Relaxed structures from a DFT study of W on Hf's site next to interstitial O in HfO2 (P21/c)

They can include metastable forms and reference structures, such as a clean host or a free molecule. Learned potentials proposed many of the starting structures, and made any amorphous part.

A periodic cell (Hf47O97W), relaxed in HSE06:
145
Lattice="-4.2463 10.3485 -5.2284 4.2463 10.3485 5.2284 11.134 -5.1742 -5.2284" pbc="T T T"
Hf 7.786 7.575 -8.956
O 6.197 6.432 -7.981
O 6.694 3.932 -7.736
O 6.676 9.097 -7.732
O 8.467 6.991 -7.057
O 8.471 1.721 -7.007
O 3.419 6.873 -7.047
Hf 5.132 2.81 -6.753
Hf 5.11 7.993 -6.76
Hf -0.002 7.994 -6.738
Hf 7.318 5.448 -6.406
Hf 7.319 0.173 -6.313
Hf 2.223 5.399 -6.285
Hf 7.335 10.566 -6.315
O 9.216 4.64 -6.154
O 9.06 -0.867 -6.044
O 3.953 4.298 -6.011
O -1.221 9.439 -5.979
O 3.936 9.497 -6.042
O 9.057 9.493 -6.033
O 10.883 -3.85 -5.361
O 5.8 1.378 -5.352
O 10.905 6.545 -5.366
O 0.654 11.672 -5.36
O 10.896 11.679 -5.354
O 10.962 1.315 -5.332
O 0.647 6.513 -5.32
O 5.845 6.531 -5.344
O 5.778 11.703 -5.315
O 6.317 3.91 -5.126
O 1.123 9.04 -5.091
O 6.234 9.041 -5.106
O 9.108 2.947 -4.589
O 8.228 6.075 -4.504
O 3.005 11.304 -4.492
O 7.984 0.709 -4.382
O 2.979 6.077 -4.428
O -2.179 11.225 -4.422
O 8.086 11.228 -4.428
W 9.582 4.789 -4.182
Hf 9.785 15.311 -4.169
Hf 9.79 -0.216 -4.135
Hf 4.679 4.948 -4.125
Hf -0.468 10.113 -4.106
Hf 4.661 10.144 -4.138
Hf 9.801 10.133 -4.15
Hf 4.669 15.298 -4.074
Hf 7.088 2.448 -3.776
Hf 12 2.362 -3.693
Hf 11.988 7.504 -3.738
Hf 1.746 7.554 -3.669
Hf 6.889 7.573 -3.694
Hf 1.777 12.728 -3.695
Hf 6.914 12.715 -3.673
Hf 12.026 12.722 -3.701
O 8.636 -1.75 -3.424
O 3.471 3.477 -3.412
O 8.61 8.627 -3.423
O 3.472 8.673 -3.396
O -1.629 13.822 -3.436
O 8.623 13.816 -3.406
O -1.669 8.648 -3.342
O 3.453 13.862 -3.297
O 8.358 4.228 -2.908
O 10.418 6.248 -2.858
O 5.398 1.285 -2.753
O 5.344 6.432 -2.755
O 10.444 1.234 -2.705
O 0.182 6.429 -2.695
O 0.205 11.611 -2.745
O 5.338 11.594 -2.711
O 10.454 11.588 -2.74
O 5.349 16.797 -2.708
O 5.819 -1.243 -2.485
O 0.664 3.902 -2.493
O 5.78 3.908 -2.507
O 10.836 3.853 -2.53
O 10.905 9.038 -2.498
O 5.826 9.071 -2.506
O 0.676 14.276 -2.494
O 5.811 14.261 -2.467
O 0.652 9.068 -2.437
O 7.726 1.757 -1.913
O 2.536 1.677 -1.832
O 12.758 1.713 -1.823
O 2.542 6.86 -1.831
O 7.654 6.858 -1.846
O 12.709 6.881 -1.833
O 2.531 12.02 -1.83
O 7.665 12.054 -1.811
O 2.545 17.219 -1.825
Hf -0.921 2.793 -1.546
Hf 4.249 2.794 -1.54
Hf 4.237 7.965 -1.525
Hf 9.334 7.966 -1.526
Hf -0.899 13.164 -1.533
Hf 4.22 13.15 -1.49
Hf 9.374 2.833 -1.427
Hf -0.992 7.975 -1.391
Hf 1.332 0.211 -1.085
Hf 6.477 0.265 -1.126
Hf 6.511 5.344 -1.093
Hf 1.344 5.382 -1.091
Hf 11.565 5.37 -1.121
Hf 1.304 10.567 -1.077
Hf 6.47 10.562 -1.076
Hf 1.339 15.742 -1.084
O 3.053 4.279 -0.8
O 13.277 4.284 -0.812
O 3.026 9.433 -0.775
O 8.186 9.46 -0.795
O 3.034 14.634 -0.752
O 8.088 4.139 -0.546
O 10.008 6.485 -0.154
O 4.932 6.485 -0.14
O 4.902 11.667 -0.101
O 0.224 3.843 0.106
O 5.367 3.838 0.118
O 10.505 3.858 0.139
O 5.369 9.014 0.109
O 10.473 8.998 0.116
O 0.233 14.209 0.117
O 5.362 14.196 0.135
O 0.22 19.361 0.108
O 0.187 9.144 0.221
O 12.316 6.047 0.768
O 2.105 6.07 0.792
O 7.25 6.098 0.783
O 2.103 11.247 0.781
O 7.23 11.238 0.785
O 2.077 16.415 0.809
Hf 3.805 4.966 1.072
Hf 3.783 10.121 1.083
Hf 8.955 10.166 1.105
Hf 3.781 15.303 1.118
Hf 11.154 7.537 1.522
Hf 6.047 7.551 1.524
Hf 6.017 12.711 1.534
O 2.578 8.65 1.828
O 7.743 8.684 1.845
O 2.581 13.804 1.817
O 4.465 6.444 2.487
O 4.44 11.6 2.501
O 4.921 9.092 2.726
Hf 3.353 7.971 3.687

A periodic cell (Hf47O97W, charge -1, net moment 1 μB), relaxed in HSE06:
145
Lattice="-4.2463 10.3485 -5.2284 4.2463 10.3485 5.2284 11.134 -5.1742 -5.2284" pbc="T T T"
Hf 7.786 7.575 -8.954
O 6.206 6.433 -7.981
O 6.697 3.929 -7.738
O 6.677 9.11 -7.737
O 8.458 7.015 -7.053
O 8.47 1.706 -7.028
O 3.417 6.877 -7.042
Hf 5.136 2.809 -6.752
Hf 5.116 7.993 -6.761
Hf 0.003 8.001 -6.74
Hf 7.341 5.449 -6.38
Hf 7.314 0.182 -6.31
Hf 2.224 5.401 -6.281
Hf 7.33 10.578 -6.319
O 9.237 4.651 -6.222
O 9.06 -0.87 -6.04
O 3.944 4.291 -6.01
O -1.217 9.449 -5.983
O 3.943 9.502 -6.047
O 9.058 9.5 -6.035
O 10.888 -3.85 -5.36
O 5.792 1.368 -5.369
O 5.806 6.531 -5.356
O 10.9 11.677 -5.364
O 10.965 1.286 -5.341
O 0.643 6.515 -5.318
O 10.861 6.5 -5.318
O 0.654 11.673 -5.342
O 5.781 11.708 -5.318
O 6.31 3.911 -5.134
O 1.126 9.039 -5.105
O 6.245 9.038 -5.112
O 9.124 2.934 -4.652
O 8.182 6.107 -4.515
O 3.003 11.3 -4.484
O 7.986 0.714 -4.379
O 2.974 6.07 -4.425
O -2.179 11.222 -4.414
O 8.092 11.241 -4.436
W 9.668 4.823 -4.225
Hf 9.79 15.312 -4.164
Hf 9.791 -0.209 -4.141
Hf 4.686 4.949 -4.129
Hf -0.464 10.111 -4.104
Hf 4.672 10.145 -4.142
Hf 9.799 10.135 -4.149
Hf 4.669 15.304 -4.064
Hf 7.203 2.523 -3.782
Hf 11.994 2.364 -3.71
Hf 6.917 7.548 -3.715
Hf 11.977 7.5 -3.712
Hf 1.748 7.558 -3.674
Hf 1.777 12.727 -3.687
Hf 6.911 12.719 -3.68
Hf 12.024 12.721 -3.707
O 8.641 -1.752 -3.428
O 3.47 3.479 -3.41
O -1.657 8.625 -3.372
O 3.479 8.668 -3.409
O 8.605 8.658 -3.407
O -1.623 13.823 -3.43
O 8.619 13.825 -3.407
O 3.449 13.862 -3.289
O 8.376 4.166 -2.902
O 5.349 6.438 -2.763
O 10.396 6.355 -2.761
O 10.445 11.599 -2.752
O 5.376 1.279 -2.728
O 10.446 1.252 -2.711
O 0.19 6.426 -2.701
O 0.199 11.614 -2.723
O 5.334 11.604 -2.716
O 5.346 16.8 -2.692
O 10.864 3.889 -2.554
O 5.831 -1.242 -2.49
O 0.667 3.904 -2.495
O 5.778 3.919 -2.508
O 0.667 9.076 -2.471
O 5.821 9.087 -2.505
O 10.916 9.062 -2.499
O 0.675 14.275 -2.49
O 5.81 14.265 -2.469
O 7.733 1.761 -1.905
O 2.53 1.686 -1.825
O 12.761 1.716 -1.831
O 2.546 6.868 -1.832
O 7.652 6.868 -1.835
O 12.734 6.878 -1.824
O 2.525 12.024 -1.818
O 7.662 12.057 -1.818
O 2.544 17.226 -1.819
Hf -0.912 2.799 -1.541
Hf 4.263 2.788 -1.547
Hf 4.251 7.968 -1.536
Hf 9.349 7.958 -1.527
Hf 4.221 13.147 -1.489
Hf -0.906 13.159 -1.524
Hf 9.373 2.878 -1.449
Hf -1 7.975 -1.397
Hf 1.333 0.214 -1.084
Hf 6.482 0.276 -1.131
Hf 6.523 5.343 -1.102
Hf 1.353 5.384 -1.096
Hf 11.561 5.389 -1.113
Hf 1.302 10.551 -1.076
Hf 6.48 10.559 -1.079
Hf 1.341 15.742 -1.089
O 3.059 4.279 -0.8
O 13.278 4.289 -0.814
O 3.039 9.447 -0.789
O 8.186 9.468 -0.789
O 3.037 14.636 -0.754
O 8.083 4.142 -0.52
O 4.94 6.485 -0.148
O 10.004 6.489 -0.114
O 4.903 11.666 -0.101
O 0.231 3.838 0.103
O 5.372 3.835 0.119
O 10.507 3.869 0.131
O 5.37 9.014 0.111
O 10.48 8.996 0.114
O 0.234 9.086 0.149
O 0.228 14.183 0.115
O 5.36 14.195 0.134
O 0.22 19.362 0.104
O 2.112 6.072 0.788
O 7.248 6.099 0.794
O 12.323 6.053 0.774
O 2.088 11.239 0.786
O 7.23 11.242 0.79
O 2.069 16.402 0.806
Hf 3.81 4.965 1.067
Hf 3.783 10.124 1.079
Hf 8.97 10.185 1.103
Hf 3.779 15.303 1.118
Hf 11.153 7.543 1.529
Hf 6.053 7.557 1.522
Hf 6.022 12.713 1.534
O 2.588 8.645 1.818
O 7.749 8.69 1.847
O 2.582 13.804 1.821
O 4.471 6.446 2.48
O 4.442 11.601 2.499
O 4.922 9.097 2.726
Hf 3.348 7.976 3.681

A periodic cell (Hf47O97W), relaxed in DD-r2SCAN (22% exact exchange):
145
Lattice="-4.2408 10.328 -5.2028 4.2408 10.328 5.2028 11.0645 -5.164 -5.2028" pbc="T T T"
Hf 7.718 7.563 -8.917
O 6.135 6.419 -7.942
O 6.642 3.926 -7.708
O 6.625 9.083 -7.704
O 8.393 1.736 -6.964
O 3.367 6.878 -7
O 8.39 6.991 -7.013
Hf 5.086 2.801 -6.723
Hf -0.022 7.974 -6.708
Hf 5.065 7.974 -6.732
Hf 7.26 5.434 -6.38
Hf 7.261 0.173 -6.286
Hf 2.19 5.385 -6.258
Hf 7.277 10.542 -6.288
O 9.155 4.629 -6.138
O 9.008 -0.844 -6.035
O 3.926 4.308 -6.002
O -1.222 9.437 -5.968
O 3.911 9.495 -6.032
O 9.006 9.491 -6.025
O 10.807 -3.84 -5.333
O 10.886 1.31 -5.306
O 5.748 1.378 -5.322
O 0.618 6.501 -5.29
O 5.789 6.517 -5.318
O 10.813 6.518 -5.326
O 0.626 11.648 -5.329
O 5.726 11.681 -5.288
O 10.818 11.655 -5.327
O 6.276 3.902 -5.109
O 1.11 9.021 -5.075
O 6.194 9.019 -5.091
O 9.051 2.947 -4.563
O 8.166 6.059 -4.486
O 2.965 11.266 -4.459
O 7.924 0.704 -4.353
O 2.936 6.048 -4.394
O -2.198 11.184 -4.387
O 8.018 11.185 -4.393
W 9.526 4.788 -4.168
Hf 9.725 15.283 -4.152
Hf 9.728 -0.21 -4.119
Hf 4.643 4.941 -4.109
Hf -0.478 10.097 -4.089
Hf 4.627 10.126 -4.12
Hf 9.74 10.115 -4.133
Hf 4.635 15.269 -4.054
Hf 7.038 2.45 -3.758
Hf 11.928 2.359 -3.68
Hf 1.723 7.543 -3.654
Hf 11.915 7.492 -3.719
Hf 6.845 7.558 -3.684
Hf 1.754 12.706 -3.677
Hf 6.866 12.692 -3.659
Hf 11.952 12.699 -3.688
O 8.594 -1.762 -3.428
O 3.454 3.452 -3.415
O 3.456 8.638 -3.399
O 8.57 8.592 -3.425
O -1.619 13.773 -3.437
O 8.582 13.769 -3.41
O -1.66 8.613 -3.346
O 3.434 13.819 -3.291
O 8.303 4.234 -2.893
O 10.347 6.245 -2.832
O 10.375 1.235 -2.692
O 5.354 1.279 -2.737
O 0.162 6.417 -2.679
O 5.305 6.415 -2.743
O 0.187 11.586 -2.725
O 5.295 11.569 -2.696
O 10.385 11.565 -2.725
O 5.307 16.761 -2.69
O 5.789 -1.241 -2.482
O 0.657 3.896 -2.489
O 5.746 3.897 -2.503
O 10.778 3.854 -2.531
O 10.85 9.026 -2.495
O 5.794 9.055 -2.502
O 0.668 14.247 -2.488
O 5.781 14.233 -2.463
O 0.646 9.052 -2.435
O 7.672 1.765 -1.898
O 2.502 1.69 -1.811
O 12.673 1.731 -1.799
O 2.51 6.863 -1.809
O 7.603 6.854 -1.83
O 12.625 6.888 -1.807
O 2.497 12.013 -1.803
O 7.608 12.047 -1.789
O 2.512 17.2 -1.804
Hf -0.922 2.785 -1.54
Hf 4.223 2.783 -1.535
Hf 4.214 7.944 -1.521
Hf 9.289 7.943 -1.524
Hf -0.901 13.13 -1.527
Hf 4.195 13.12 -1.483
Hf 9.325 2.825 -1.426
Hf -0.99 7.953 -1.392
Hf 1.318 0.207 -1.084
Hf 6.439 0.259 -1.123
Hf 6.48 5.324 -1.095
Hf 1.331 5.366 -1.089
Hf 11.502 5.356 -1.117
Hf 1.291 10.54 -1.072
Hf 6.433 10.535 -1.075
Hf 1.326 15.705 -1.083
O 3.046 4.286 -0.815
O 13.222 4.296 -0.829
O 3.019 9.43 -0.79
O 8.155 9.455 -0.812
O 3.028 14.621 -0.764
O 8.051 4.131 -0.545
O 4.902 6.47 -0.141
O 9.949 6.471 -0.147
O 4.87 11.643 -0.098
O 0.226 3.833 0.096
O 5.345 3.825 0.11
O 10.461 3.848 0.129
O 5.348 8.992 0.1
O 10.428 8.978 0.106
O 0.235 14.17 0.107
O 5.34 14.166 0.127
O 0.223 19.319 0.098
O 0.192 9.119 0.206
O 2.082 6.036 0.803
O 12.243 6.016 0.779
O 7.204 6.068 0.79
O 2.078 11.205 0.793
O 7.183 11.196 0.793
O 2.052 16.363 0.818
Hf 3.791 4.957 1.063
Hf 3.768 10.103 1.075
Hf 8.915 10.147 1.095
Hf 3.764 15.276 1.11
Hf 6.019 7.537 1.511
Hf 11.099 7.526 1.511
Hf 5.989 12.688 1.522
O 2.582 8.613 1.799
O 7.721 8.648 1.818
O 2.584 13.758 1.79
O 4.442 6.429 2.475
O 4.416 11.575 2.491
O 4.909 9.075 2.704
Hf 3.346 7.951 3.666

A periodic cell (Hf47O97W, charge -1, net moment 1 μB), relaxed in DD-r2SCAN (22% exact exchange):
145
Lattice="-4.2408 10.328 -5.2028 4.2408 10.328 5.2028 11.0645 -5.164 -5.2028" pbc="T T T"
Hf 7.717 7.561 -8.915
O 6.142 6.417 -7.941
O 6.643 3.92 -7.709
O 6.623 9.092 -7.709
O 8.391 1.717 -6.985
O 3.364 6.878 -6.996
O 8.382 7.012 -7.011
Hf 5.089 2.798 -6.722
Hf -0.02 7.979 -6.71
Hf 5.069 7.97 -6.732
Hf 7.283 5.432 -6.355
Hf 7.255 0.179 -6.284
Hf 2.189 5.385 -6.253
Hf 7.271 10.551 -6.292
O 9.175 4.638 -6.206
O 9.005 -0.85 -6.03
O 3.915 4.298 -6
O -1.22 9.445 -5.972
O 3.915 9.495 -6.035
O 9.005 9.495 -6.025
O 10.809 -3.843 -5.332
O 10.887 1.281 -5.314
O 5.74 1.367 -5.338
O 0.613 6.501 -5.289
O 5.751 6.515 -5.33
O 10.781 6.482 -5.29
O 0.624 11.647 -5.315
O 5.728 11.683 -5.291
O 10.82 11.653 -5.336
O 6.266 3.901 -5.117
O 1.109 9.018 -5.088
O 6.202 9.015 -5.095
O 9.062 2.928 -4.625
O 8.119 6.089 -4.495
O 2.962 11.26 -4.451
O 2.93 6.039 -4.391
O -2.199 11.179 -4.379
O 8.022 11.197 -4.401
O 7.922 0.704 -4.349
W 9.604 4.814 -4.208
Hf 9.726 -0.205 -4.124
Hf 4.648 4.94 -4.113
Hf -0.476 10.093 -4.088
Hf 4.636 10.124 -4.124
Hf 9.737 10.115 -4.131
Hf 9.727 15.282 -4.147
Hf 4.634 15.271 -4.043
Hf 7.143 2.517 -3.763
Hf 11.92 2.358 -3.697
Hf 1.723 7.544 -3.659
Hf 6.868 7.532 -3.702
Hf 11.903 7.486 -3.697
Hf 1.753 12.702 -3.671
Hf 6.862 12.693 -3.665
Hf 11.949 12.697 -3.693
O 8.596 -1.767 -3.431
O 3.45 3.452 -3.413
O -1.65 8.588 -3.375
O 3.46 8.632 -3.41
O 8.561 8.623 -3.407
O -1.615 13.773 -3.433
O 8.576 13.775 -3.41
O 3.429 13.817 -3.28
O 8.316 4.168 -2.884
O 10.374 1.247 -2.698
O 5.334 1.272 -2.715
O 10.327 6.339 -2.746
O 0.168 6.412 -2.684
O 5.308 6.418 -2.749
O 0.182 11.587 -2.708
O 5.29 11.576 -2.7
O 10.375 11.572 -2.735
O 5.302 16.762 -2.676
O 5.797 -1.242 -2.485
O 0.658 3.896 -2.491
O 5.742 3.903 -2.505
O 10.802 3.88 -2.549
O 10.858 9.045 -2.495
O 0.657 9.057 -2.466
O 5.788 9.066 -2.501
O 0.665 14.246 -2.486
O 5.778 14.235 -2.463
O 7.677 1.763 -1.889
O 2.496 1.697 -1.804
O 12.675 1.729 -1.808
O 2.512 6.868 -1.81
O 7.599 6.861 -1.818
O 12.647 6.882 -1.799
O 2.491 12.014 -1.792
O 7.604 12.047 -1.796
O 2.51 17.204 -1.798
Hf -0.916 2.788 -1.535
Hf 4.234 2.775 -1.542
Hf 4.225 7.943 -1.531
Hf 9.299 7.935 -1.524
Hf -0.909 13.125 -1.52
Hf 4.194 13.114 -1.481
Hf 9.321 2.864 -1.446
Hf -1 7.951 -1.395
Hf 1.317 0.207 -1.083
Hf 6.443 0.267 -1.128
Hf 6.491 5.319 -1.104
Hf 1.337 5.366 -1.094
Hf 11.495 5.372 -1.111
Hf 1.288 10.523 -1.073
Hf 6.44 10.531 -1.077
Hf 1.325 15.704 -1.087
O 3.05 4.284 -0.815
O 13.221 4.298 -0.831
O 3.03 9.44 -0.803
O 8.153 9.461 -0.805
O 3.028 14.622 -0.765
O 8.043 4.128 -0.516
O 4.909 6.467 -0.148
O 9.943 6.473 -0.111
O 4.869 11.64 -0.098
O 0.231 3.826 0.094
O 5.349 3.82 0.111
O 10.46 3.856 0.123
O 5.347 8.989 0.102
O 10.431 8.973 0.105
O 0.235 9.06 0.139
O 0.229 14.148 0.106
O 5.336 14.162 0.127
O 0.221 19.319 0.095
O 2.088 6.037 0.798
O 12.247 6.019 0.784
O 7.202 6.067 0.8
O 2.063 11.195 0.798
O 7.181 11.198 0.798
O 2.043 16.349 0.815
Hf 3.794 4.955 1.058
Hf 3.766 10.103 1.071
Hf 8.927 10.163 1.094
Hf 3.76 15.274 1.111
Hf 6.023 7.54 1.509
Hf 11.097 7.528 1.518
Hf 5.991 12.687 1.523
O 2.589 8.606 1.789
O 7.724 8.652 1.819
O 2.582 13.756 1.794
O 4.446 6.428 2.469
O 4.416 11.573 2.489
O 4.908 9.077 2.704
Hf 3.34 7.954 3.66

A periodic cell (Hf47O97W), relaxed in r2SCAN:
145
Lattice="-4.2421 10.3633 -5.2226 4.2421 10.3633 5.2226 11.0983 -5.1817 -5.2226" pbc="T T T"
Hf 7.749 7.583 -8.953
O 6.158 6.44 -7.975
O 6.673 3.939 -7.736
O 6.656 9.114 -7.731
O 8.427 1.738 -6.991
O 3.387 6.903 -7.023
O 8.423 7.017 -7.038
Hf 5.088 8.007 -6.755
Hf 5.11 2.816 -6.746
Hf -0.01 8.007 -6.732
Hf 7.282 5.458 -6.407
Hf 7.286 0.177 -6.311
Hf 2.203 5.409 -6.283
Hf 7.303 10.582 -6.314
O 9.181 4.644 -6.174
O 9.037 -0.847 -6.06
O 3.928 9.528 -6.057
O 9.035 9.525 -6.05
O 3.942 4.323 -6.027
O -1.215 9.472 -5.994
O 10.837 -3.854 -5.356
O 10.847 6.545 -5.351
O 0.632 11.689 -5.352
O 10.917 1.314 -5.329
O 5.768 1.385 -5.343
O 0.624 6.524 -5.313
O 5.805 6.541 -5.341
O 5.745 11.721 -5.31
O 10.848 11.696 -5.349
O 6.299 3.917 -5.125
O 1.124 9.051 -5.092
O 6.22 9.051 -5.108
O 9.072 2.949 -4.588
O 8.188 6.087 -4.505
O 2.979 11.303 -4.472
O 7.951 0.704 -4.367
O 2.95 6.067 -4.408
O -2.193 11.221 -4.402
O 8.045 11.223 -4.407
W 9.552 4.803 -4.186
Hf 9.755 15.329 -4.166
Hf 9.76 -0.217 -4.133
Hf 4.661 4.953 -4.123
Hf -0.471 10.126 -4.103
Hf 9.772 10.145 -4.146
Hf 4.645 10.156 -4.134
Hf 4.655 15.316 -4.067
Hf 7.063 2.456 -3.773
Hf 11.96 2.362 -3.696
Hf 11.948 7.514 -3.734
Hf 1.731 7.564 -3.67
Hf 6.862 7.581 -3.699
Hf 1.761 12.744 -3.693
Hf 6.887 12.73 -3.674
Hf 11.983 12.737 -3.704
O -1.618 13.82 -3.454
O 8.618 -1.769 -3.443
O 3.466 3.462 -3.431
O -1.66 8.64 -3.364
O 8.593 8.621 -3.441
O 3.468 8.666 -3.414
O 8.606 13.816 -3.425
O 3.448 13.863 -3.309
O 8.321 4.244 -2.903
O 10.376 6.27 -2.84
O 5.318 6.436 -2.754
O 10.399 1.238 -2.705
O 5.367 1.283 -2.749
O 0.164 6.438 -2.692
O 0.188 11.624 -2.738
O 5.308 11.607 -2.708
O 10.409 11.603 -2.737
O 5.319 16.818 -2.702
O 5.809 -1.244 -2.488
O 0.667 3.91 -2.496
O 5.764 3.911 -2.509
O 10.812 3.865 -2.534
O 5.815 9.086 -2.509
O 10.883 9.058 -2.502
O 0.677 14.297 -2.496
O 5.802 14.282 -2.469
O 0.655 9.083 -2.443
O 7.693 1.771 -1.9
O 2.512 1.697 -1.815
O 12.707 1.736 -1.804
O 2.52 6.888 -1.813
O 7.626 6.876 -1.835
O 12.662 6.912 -1.811
O 2.507 12.055 -1.807
O 7.63 12.089 -1.792
O 2.522 17.261 -1.807
Hf -0.918 2.799 -1.543
Hf 4.237 2.797 -1.538
Hf 4.227 7.977 -1.525
Hf 9.314 7.976 -1.528
Hf -0.899 13.181 -1.531
Hf 4.209 13.17 -1.487
Hf 9.352 2.838 -1.428
Hf -0.989 7.982 -1.398
Hf 1.321 0.213 -1.09
Hf 6.454 0.266 -1.129
Hf 6.493 5.349 -1.1
Hf 1.336 5.39 -1.096
Hf 11.529 5.381 -1.122
Hf 1.295 10.58 -1.079
Hf 6.448 10.576 -1.08
Hf 1.329 15.765 -1.089
O 3.054 4.302 -0.82
O 13.252 4.31 -0.835
O 3.027 9.464 -0.796
O 8.174 9.488 -0.817
O 3.035 14.673 -0.771
O 8.072 4.151 -0.552
O 4.91 6.494 -0.143
O 9.969 6.495 -0.148
O 4.878 11.684 -0.101
O 0.23 3.845 0.098
O 5.361 3.838 0.114
O 10.488 3.861 0.134
O 5.363 9.022 0.103
O 10.455 9.008 0.11
O 0.239 14.219 0.11
O 5.355 14.213 0.13
O 0.227 19.384 0.1
O 0.197 9.147 0.207
O 12.272 6.036 0.786
O 2.088 6.057 0.809
O 7.22 6.088 0.798
O 2.082 11.242 0.799
O 7.2 11.234 0.799
O 2.057 16.418 0.823
Hf 3.8 4.97 1.07
Hf 3.777 10.133 1.081
Hf 8.936 10.177 1.102
Hf 3.773 15.323 1.115
Hf 11.12 7.546 1.516
Hf 6.029 7.559 1.516
Hf 5.999 12.726 1.526
O 2.585 8.641 1.803
O 7.735 8.677 1.822
O 2.587 13.805 1.795
O 4.445 6.451 2.483
O 4.419 11.614 2.498
O 4.919 9.107 2.717
Hf 3.35 7.984 3.682

A periodic cell (Hf47O97W, charge -1, net moment 1 μB), relaxed in r2SCAN:
145
Lattice="-4.2421 10.3633 -5.2226 4.2421 10.3633 5.2226 11.0983 -5.1817 -5.2226" pbc="T T T"
Hf 7.748 7.58 -8.95
O 6.165 6.437 -7.974
O 6.674 3.933 -7.736
O 6.655 9.123 -7.735
O 8.425 1.719 -7.012
O 3.384 6.903 -7.019
O 8.415 7.035 -7.036
Hf 5.093 8.003 -6.756
Hf 5.113 2.813 -6.745
Hf -0.007 8.012 -6.734
Hf 7.305 5.455 -6.381
Hf 7.28 0.183 -6.308
Hf 2.202 5.408 -6.279
Hf 7.296 10.592 -6.317
O 9.202 4.652 -6.238
O 9.034 -0.854 -6.055
O 3.932 9.529 -6.061
O 3.931 4.313 -6.025
O -1.214 9.479 -5.998
O 9.034 9.528 -6.05
O 10.839 -3.856 -5.355
O 5.76 1.373 -5.359
O 5.768 6.539 -5.352
O 10.85 11.694 -5.358
O 10.918 1.283 -5.338
O 0.62 6.524 -5.311
O 10.813 6.509 -5.316
O 0.631 11.687 -5.337
O 5.746 11.723 -5.313
O 6.29 3.916 -5.133
O 1.124 9.048 -5.105
O 6.227 9.046 -5.112
O 9.089 2.931 -4.647
O 8.146 6.116 -4.513
O 2.976 11.297 -4.465
O 7.95 0.705 -4.364
O 2.944 6.058 -4.405
O -2.195 11.217 -4.395
O 8.05 11.236 -4.416
W 9.63 4.829 -4.226
Hf 9.758 15.328 -4.161
Hf 9.758 -0.213 -4.138
Hf 4.666 4.952 -4.126
Hf -0.469 10.122 -4.102
Hf 9.768 10.144 -4.145
Hf 4.654 10.154 -4.138
Hf 4.653 15.319 -4.057
Hf 7.169 2.522 -3.778
Hf 11.951 2.362 -3.713
Hf 11.935 7.507 -3.713
Hf 1.731 7.565 -3.676
Hf 6.886 7.555 -3.717
Hf 1.761 12.74 -3.686
Hf 6.882 12.731 -3.68
Hf 11.979 12.734 -3.71
O 8.62 -1.774 -3.446
O 3.462 3.463 -3.429
O -1.65 8.616 -3.392
O 3.472 8.66 -3.426
O 8.584 8.654 -3.421
O -1.615 13.82 -3.449
O 8.599 13.822 -3.425
O 3.442 13.861 -3.299
O 8.337 4.18 -2.897
O 5.32 6.44 -2.76
O 10.354 6.364 -2.756
O 5.346 1.276 -2.727
O 10.399 1.25 -2.711
O 0.17 6.433 -2.698
O 0.183 11.625 -2.722
O 5.303 11.615 -2.712
O 10.399 11.61 -2.747
O 5.315 16.819 -2.688
O 10.837 3.892 -2.552
O 5.818 -1.245 -2.492
O 0.668 3.91 -2.498
O 5.761 3.918 -2.51
O 0.667 9.087 -2.475
O 5.809 9.098 -2.508
O 10.891 9.077 -2.502
O 0.674 14.296 -2.493
O 5.799 14.284 -2.469
O 7.698 1.771 -1.892
O 2.505 1.704 -1.808
O 12.709 1.734 -1.813
O 2.522 6.893 -1.815
O 7.622 6.883 -1.823
O 12.683 6.905 -1.804
O 2.5 12.057 -1.796
O 7.625 12.089 -1.799
O 2.519 17.266 -1.801
Hf -0.913 2.802 -1.539
Hf 4.248 2.789 -1.545
Hf 4.238 7.977 -1.535
Hf 9.325 7.968 -1.527
Hf -0.907 13.177 -1.525
Hf 4.208 13.165 -1.486
Hf 9.348 2.879 -1.448
Hf -0.998 7.979 -1.404
Hf 1.32 0.213 -1.089
Hf 6.457 0.274 -1.135
Hf 6.502 5.345 -1.108
Hf 1.342 5.388 -1.101
Hf 11.522 5.396 -1.117
Hf 1.29 10.563 -1.08
Hf 6.455 10.572 -1.083
Hf 1.328 15.764 -1.093
O 3.058 4.3 -0.82
O 13.25 4.312 -0.835
O 3.038 9.474 -0.81
O 8.171 9.494 -0.81
O 3.035 14.673 -0.773
O 8.063 4.149 -0.525
O 4.916 6.491 -0.15
O 9.963 6.496 -0.113
O 4.877 11.681 -0.101
O 0.236 3.837 0.096
O 5.364 3.832 0.115
O 10.487 3.868 0.128
O 5.362 9.02 0.105
O 10.459 9.003 0.108
O 0.239 9.089 0.139
O 0.233 14.197 0.109
O 5.351 14.21 0.13
O 0.225 19.384 0.097
O 12.276 6.04 0.79
O 2.093 6.058 0.804
O 7.217 6.087 0.809
O 2.068 11.232 0.803
O 7.198 11.235 0.804
O 2.048 16.404 0.82
Hf 3.802 4.967 1.065
Hf 3.774 10.134 1.077
Hf 8.948 10.194 1.101
Hf 3.768 15.321 1.116
Hf 11.118 7.549 1.522
Hf 6.033 7.562 1.515
Hf 6.001 12.726 1.527
O 2.59 8.635 1.793
O 7.738 8.681 1.824
O 2.585 13.802 1.798
O 4.449 6.45 2.476
O 4.418 11.612 2.496
O 4.918 9.11 2.717
Hf 3.343 7.987 3.676
